Relaxed surfaces of Pt2AlAu (P4/nmm)

Miller indices refer to the conventional cell with roughly a = 2.9 Å, c = 14.6 Å. A slab's termination, or an adsorbate's site, needn't be the most stable one. Unless it was free, the lattice is the bulk crystal's, which may come from another functional.

A (001) slab with F added as an adsorbate (Al8Au8FPt16), relaxed in r2SCAN with the first 24 atoms held:
33
Lattice="5.7409 0 0 0 5.7409 0 0 0 26.9873" pbc="T T F"
Au 2.153 2.153 5.891
Au 5.023 2.153 5.891
Au 2.153 5.023 5.891
Au 5.023 5.023 5.891
Pt 0.718 0.718 7.987
Pt 3.588 0.718 7.987
Pt 0.718 3.588 7.987
Pt 3.588 3.588 7.987
Al 2.153 2.153 9.574
Al 5.023 2.153 9.574
Al 2.153 5.023 9.574
Al 5.023 5.023 9.574
Pt 0.718 0.718 11.177
Pt 3.588 0.718 11.177
Pt 0.718 3.588 11.177
Pt 3.588 3.588 11.177
Pt 2.153 2.153 13.31
Pt 5.023 2.153 13.31
Pt 2.153 5.023 13.31
Pt 5.023 5.023 13.31
Al 0.718 0.718 14.913
Al 3.588 0.718 14.913
Al 0.718 3.588 14.913
Al 3.588 3.588 14.913
Pt 2.155 2.153 16.491
Pt 5.021 2.153 16.491
Pt 2.136 5.023 16.493
Pt 5.04 5.023 16.493
Au 3.588 0.714 18.547
Au 3.588 3.592 18.547
Au 0.718 0.63 18.608
Au 0.718 3.676 18.608
F 0.718 2.153 20.175

A (001) slab with F added as an adsorbate (Al8Au8FPt16), relaxed in r2SCAN with the first 24 atoms held:
33
Lattice="5.7409 0 0 0 5.7409 0 0 0 26.9873" pbc="T T F"
Au 2.153 2.153 5.891
Au 5.023 2.153 5.891
Au 2.153 5.023 5.891
Au 5.023 5.023 5.891
Pt 0.718 0.718 7.987
Pt 3.588 0.718 7.987
Pt 0.718 3.588 7.987
Pt 3.588 3.588 7.987
Al 2.153 2.153 9.574
Al 5.023 2.153 9.574
Al 2.153 5.023 9.574
Al 5.023 5.023 9.574
Pt 0.718 0.718 11.177
Pt 3.588 0.718 11.177
Pt 0.718 3.588 11.177
Pt 3.588 3.588 11.177
Pt 2.153 2.153 13.31
Pt 5.023 2.153 13.31
Pt 2.153 5.023 13.31
Pt 5.023 5.023 13.31
Al 0.718 0.718 14.913
Al 3.588 0.718 14.913
Al 0.718 3.588 14.913
Al 3.588 3.588 14.913
Pt 2.132 2.132 16.511
Pt 5.014 2.155 16.484
Pt 2.155 5.014 16.484
Pt 5.023 5.023 16.485
Au 3.64 0.695 18.584
Au 0.873 0.873 18.6
Au 0.695 3.64 18.584
Au 3.553 3.553 18.558
F 5.453 5.453 20.054

A (001) slab with F added as an adsorbate (Al8Au8FPt16), relaxed in r2SCAN with the first 24 atoms held:
33
Lattice="5.7409 0 0 0 5.7409 0 0 0 26.9873" pbc="T T F"
Au 2.153 2.153 5.891
Au 5.023 2.153 5.891
Au 2.153 5.023 5.891
Au 5.023 5.023 5.891
Pt 0.718 0.718 7.987
Pt 3.588 0.718 7.987
Pt 0.718 3.588 7.987
Pt 3.588 3.588 7.987
Al 2.153 2.153 9.574
Al 5.023 2.153 9.574
Al 2.153 5.023 9.574
Al 5.023 5.023 9.574
Pt 0.718 0.718 11.177
Pt 3.588 0.718 11.177
Pt 0.718 3.588 11.177
Pt 3.588 3.588 11.177
Pt 2.153 2.153 13.31
Pt 5.023 2.153 13.31
Pt 2.153 5.023 13.31
Pt 5.023 5.023 13.31
Al 0.718 0.718 14.913
Al 3.588 0.718 14.913
Al 0.718 3.588 14.913
Al 3.588 3.588 14.913
Pt 2.153 2.153 16.483
Pt 5.023 2.153 16.48
Pt 2.153 5.023 16.48
Pt 5.023 5.023 16.519
Au 0.686 0.686 18.573
Au 3.619 0.686 18.573
Au 0.686 3.619 18.573
Au 3.619 3.619 18.573
F 2.153 2.153 19.948

A (001) slab with F added as an adsorbate (Al8Au8FPt16), relaxed in r2SCAN with the first 24 atoms held:
33
Lattice="5.7409 0 0 0 5.7409 0 0 0 26.9873" pbc="T T F"
Au 2.153 2.153 5.891
Au 5.023 2.153 5.891
Au 2.153 5.023 5.891
Au 5.023 5.023 5.891
Pt 0.718 0.718 7.987
Pt 3.588 0.718 7.987
Pt 0.718 3.588 7.987
Pt 3.588 3.588 7.987
Al 2.153 2.153 9.574
Al 5.023 2.153 9.574
Al 2.153 5.023 9.574
Al 5.023 5.023 9.574
Pt 0.718 0.718 11.177
Pt 3.588 0.718 11.177
Pt 0.718 3.588 11.177
Pt 3.588 3.588 11.177
Pt 2.153 2.153 13.31
Pt 5.023 2.153 13.31
Pt 2.153 5.023 13.31
Pt 5.023 5.023 13.31
Al 0.718 0.718 14.913
Al 3.588 0.718 14.913
Al 0.718 3.588 14.913
Al 3.588 3.588 14.913
Pt 2.147 2.147 16.489
Pt 5.029 2.147 16.489
Pt 2.147 5.029 16.489
Pt 5.029 5.029 16.489
Au 0.718 0.718 18.619
Au 3.588 0.718 18.566
Au 0.718 3.588 18.566
Au 3.588 3.588 18.551
F 0.718 0.718 20.633
